Relaxed structures from a DFT study of Si at the (10-11)[1-210] symmetric tilt grain boundary in hcp Ru

They can include metastable forms and reference structures, such as a clean host or a free molecule. Learned potentials proposed many of the starting structures, and made any amorphous part.

A slab (Ru139Si), relaxed in r2SCAN with the first 20 atoms held:
140
Lattice="6.7603 -4.8633 0 6.7603 4.8633 0 0 0 39.89" pbc="T T F"
Ru 7.432 -4.081 17.035
Ru 3.376 0.782 17.035
Ru 6.08 0.782 17.035
Ru 8.784 0.782 17.035
Ru 11.488 0.782 17.035
Ru 6.08 -2.662 18.92
Ru 8.784 -2.662 18.92
Ru 2.024 -0.418 18.92
Ru 4.728 -0.418 18.92
Ru 7.432 -0.418 18.92
Ru 10.136 -0.418 18.92
Ru 12.84 -0.418 18.92
Ru 4.728 2.201 18.92
Ru 7.432 2.201 18.92
Ru 10.136 2.201 18.92
Ru 7.432 -4.086 20.806
Ru 3.376 0.777 20.806
Ru 6.08 0.777 20.806
Ru 8.784 0.777 20.806
Ru 11.488 0.777 20.806
Ru 2.019 -0.722 6.501
Ru 4.723 -0.722 6.501
Ru 7.427 -0.722 6.501
Ru 10.131 -0.722 6.501
Ru 6.075 4.141 6.501
Ru 4.722 -3.379 6.781
Ru 7.426 -3.379 6.781
Ru 3.37 1.484 6.781
Ru 6.074 1.484 6.781
Ru 8.778 1.484 6.781
Ru 3.37 -1.844 8.438
Ru 6.074 -1.844 8.438
Ru 8.778 -1.844 8.438
Ru 4.722 3.019 8.438
Ru 7.426 3.019 8.438
Ru 2.017 0.393 8.763
Ru 4.721 0.393 8.763
Ru 7.425 0.393 8.763
Ru 10.129 0.393 8.763
Ru 12.834 0.393 8.763
Ru 4.723 -2.988 10.514
Ru 7.427 -2.988 10.514
Ru 3.371 1.875 10.514
Ru 6.075 1.875 10.514
Ru 8.779 1.875 10.514
Ru 3.372 -0.744 10.853
Ru 6.076 -0.744 10.853
Ru 8.78 -0.744 10.853
Ru 11.484 -0.744 10.853
Ru 7.428 4.119 10.853
Ru 6.077 -4.111 12.552
Ru 2.02 0.752 12.552
Ru 4.724 0.753 12.552
Ru 7.428 0.752 12.552
Ru 10.133 0.752 12.552
Ru 4.725 -1.867 12.903
Ru 7.429 -1.867 12.903
Ru 10.133 -1.867 12.903
Ru 6.077 2.996 12.902
Ru 8.781 2.996 12.902
Ru 0.669 -0.381 14.625
Ru 3.373 -0.382 14.625
Ru 6.078 -0.382 14.625
Ru 8.782 -0.382 14.625
Ru 11.486 -0.382 14.625
Ru 6.078 -2.998 14.941
Ru 8.782 -2.998 14.941
Ru 4.726 1.865 14.941
Ru 7.43 1.866 14.941
Ru 10.134 1.865 14.941
Ru 4.726 -1.508 16.642
Ru 7.43 -1.508 16.642
Ru 10.135 -1.508 16.642
Ru 6.078 3.356 16.642
Ru 8.782 3.356 16.642
Ru 4.726 -1.509 21.2
Ru 7.431 -1.508 21.2
Ru 10.135 -1.509 21.199
Ru 6.078 3.353 21.197
Ru 8.783 3.353 21.197
Ru 6.078 -3.001 22.897
Ru 8.784 -3.001 22.897
Ru 4.727 1.862 22.898
Ru 7.431 1.863 22.899
Ru 10.135 1.862 22.898
Ru 0.67 -0.382 23.221
Ru 3.375 -0.385 23.22
Ru 6.079 -0.384 23.218
Ru 8.782 -0.384 23.218
Ru 11.486 -0.385 23.22
Ru 4.727 -1.872 24.942
Ru 7.43 -1.872 24.941
Ru 10.133 -1.872 24.941
Ru 6.078 2.991 24.939
Ru 8.782 2.99 24.94
Ru 6.078 -4.118 25.283
Ru 2.02 0.746 25.284
Ru 4.726 0.748 25.288
Ru 10.132 0.748 25.287
Ru 7.429 0.75 25.285
Ru 3.374 -0.747 26.995
Ru 6.075 -0.744 26.992
Ru 8.783 -0.744 26.993
Ru 11.484 -0.747 26.994
Ru 7.429 4.119 26.995
Ru 4.723 -2.992 27.34
Ru 7.429 -2.988 27.342
Ru 3.374 1.871 27.34
Ru 6.076 1.873 27.336
Ru 8.78 1.873 27.336
Ru 2.024 0.38 29.038
Ru 4.724 0.374 29.046
Ru 7.428 0.381 29.046
Ru 10.133 0.373 29.046
Ru 12.832 0.38 29.038
Ru 3.369 -1.867 29.397
Ru 6.071 -1.86 29.375
Ru 8.784 -1.86 29.375
Ru 4.728 2.996 29.397
Ru 7.428 2.996 29.395
Ru 4.734 -3.353 31.132
Ru 7.428 -3.332 31.073
Ru 3.36 1.51 31.132
Ru 6.081 1.505 31.142
Ru 8.774 1.505 31.141
Ru 2.042 -0.745 31.422
Ru 6.053 4.118 31.422
Ru 4.724 -0.732 31.48
Ru 7.428 -0.738 31.467
Ru 10.131 -0.731 31.48
Ru 3.386 -2.284 33.121
Ru 6.08 -2.282 33.117
Ru 8.774 -2.285 33.118
Ru 4.709 2.58 33.121
Ru 7.428 2.634 33.151
Si 0.667 0.368 33.337
Ru 3.339 0.367 33.411
Ru 6.071 0.401 33.391
Ru 8.783 0.4 33.39
Ru 11.518 0.367 33.411

A slab (Ru139Si), relaxed in r2SCAN with the first 20 atoms held:
140
Lattice="6.7603 -4.8633 0 6.7603 4.8633 0 0 0 39.89" pbc="T T F"
Ru 7.432 -4.081 17.035
Ru 3.376 0.782 17.035
Ru 6.08 0.782 17.035
Ru 8.784 0.782 17.035
Ru 11.488 0.782 17.035
Ru 6.08 -2.662 18.92
Ru 8.784 -2.662 18.92
Ru 2.024 -0.418 18.92
Ru 4.728 -0.418 18.92
Ru 7.432 -0.418 18.92
Ru 10.136 -0.418 18.92
Ru 12.84 -0.418 18.92
Ru 4.728 2.201 18.92
Ru 7.432 2.201 18.92
Ru 10.136 2.201 18.92
Ru 7.432 -4.086 20.806
Ru 3.376 0.777 20.806
Ru 6.08 0.777 20.806
Ru 8.784 0.777 20.806
Ru 11.488 0.777 20.806
Ru 2.021 -0.721 6.502
Ru 4.725 -0.721 6.502
Ru 7.429 -0.721 6.502
Ru 10.133 -0.721 6.502
Ru 6.077 4.143 6.502
Ru 4.724 -3.378 6.782
Ru 7.428 -3.378 6.782
Ru 3.372 1.486 6.782
Ru 6.076 1.486 6.781
Ru 8.78 1.486 6.781
Ru 3.371 -1.843 8.438
Ru 6.076 -1.843 8.438
Ru 8.78 -1.843 8.438
Ru 4.723 3.02 8.438
Ru 7.428 3.02 8.438
Ru 2.019 0.394 8.763
Ru 4.723 0.394 8.763
Ru 7.427 0.394 8.763
Ru 10.131 0.394 8.763
Ru 12.835 0.394 8.763
Ru 4.724 -2.987 10.514
Ru 7.428 -2.987 10.514
Ru 3.372 1.877 10.514
Ru 6.076 1.877 10.514
Ru 8.78 1.877 10.514
Ru 3.373 -0.743 10.853
Ru 6.077 -0.743 10.853
Ru 8.781 -0.743 10.853
Ru 11.485 -0.743 10.853
Ru 7.429 4.12 10.853
Ru 6.078 -4.11 12.552
Ru 2.021 0.753 12.552
Ru 4.725 0.753 12.552
Ru 7.43 0.753 12.552
Ru 10.134 0.753 12.552
Ru 4.726 -1.866 12.903
Ru 7.43 -1.866 12.903
Ru 10.134 -1.866 12.903
Ru 6.077 2.997 12.902
Ru 8.782 2.997 12.902
Ru 0.67 -0.381 14.625
Ru 3.374 -0.381 14.625
Ru 6.078 -0.381 14.625
Ru 8.782 -0.381 14.625
Ru 11.486 -0.381 14.625
Ru 6.079 -2.997 14.941
Ru 8.783 -2.997 14.941
Ru 4.727 1.866 14.941
Ru 7.431 1.866 14.941
Ru 10.135 1.866 14.941
Ru 4.727 -1.507 16.642
Ru 7.431 -1.507 16.642
Ru 10.135 -1.508 16.641
Ru 6.079 3.356 16.642
Ru 8.783 3.356 16.641
Ru 4.727 -1.51 21.199
Ru 7.43 -1.51 21.199
Ru 10.135 -1.51 21.198
Ru 6.078 3.353 21.198
Ru 8.782 3.353 21.198
Ru 6.079 -3.001 22.9
Ru 8.783 -3.003 22.897
Ru 4.727 1.861 22.897
Ru 7.43 1.86 22.897
Ru 10.134 1.861 22.897
Ru 0.669 -0.386 23.219
Ru 3.374 -0.386 23.219
Ru 6.078 -0.385 23.219
Ru 8.782 -0.386 23.219
Ru 11.486 -0.386 23.219
Ru 4.726 -1.876 24.938
Ru 7.428 -1.876 24.938
Ru 10.134 -1.874 24.94
Ru 6.077 2.989 24.941
Ru 8.78 2.989 24.94
Ru 6.076 -4.12 25.286
Ru 2.021 0.746 25.285
Ru 4.724 0.745 25.287
Ru 7.429 0.746 25.286
Ru 10.132 0.746 25.285
Ru 6.076 -0.751 26.999
Ru 11.481 -0.75 26.99
Ru 3.371 -0.748 26.994
Ru 8.781 -0.748 26.995
Ru 7.431 4.113 26.99
Ru 4.721 -2.992 27.335
Ru 7.429 -2.993 27.335
Ru 3.371 1.867 27.337
Ru 6.075 1.867 27.339
Ru 8.779 1.868 27.337
Ru 4.722 0.374 29.038
Ru 7.428 0.374 29.037
Ru 12.835 0.368 29.039
Ru 2.015 0.381 29.051
Ru 10.134 0.381 29.05
Ru 3.368 -1.866 29.384
Ru 6.075 -1.869 29.376
Ru 8.781 -1.866 29.385
Ru 4.723 2.987 29.387
Ru 7.426 2.987 29.387
Ru 4.735 -3.369 31.085
Ru 7.413 -3.368 31.085
Ru 3.353 1.523 31.14
Ru 6.073 1.494 31.146
Ru 8.795 1.524 31.14
Ru 4.719 -0.715 31.442
Ru 7.428 -0.714 31.441
Ru 6.073 4.112 31.436
Ru 2.01 -0.733 31.471
Ru 10.137 -0.733 31.471
Ru 3.394 -2.267 33.133
Si 6.073 -2.262 33.05
Ru 8.753 -2.268 33.133
Ru 4.704 2.586 33.126
Ru 7.444 2.585 33.126
Ru 0.595 0.39 33.404
Ru 3.347 0.405 33.394
Ru 6.074 0.369 33.404
Ru 8.802 0.406 33.394
Ru 11.553 0.389 33.403
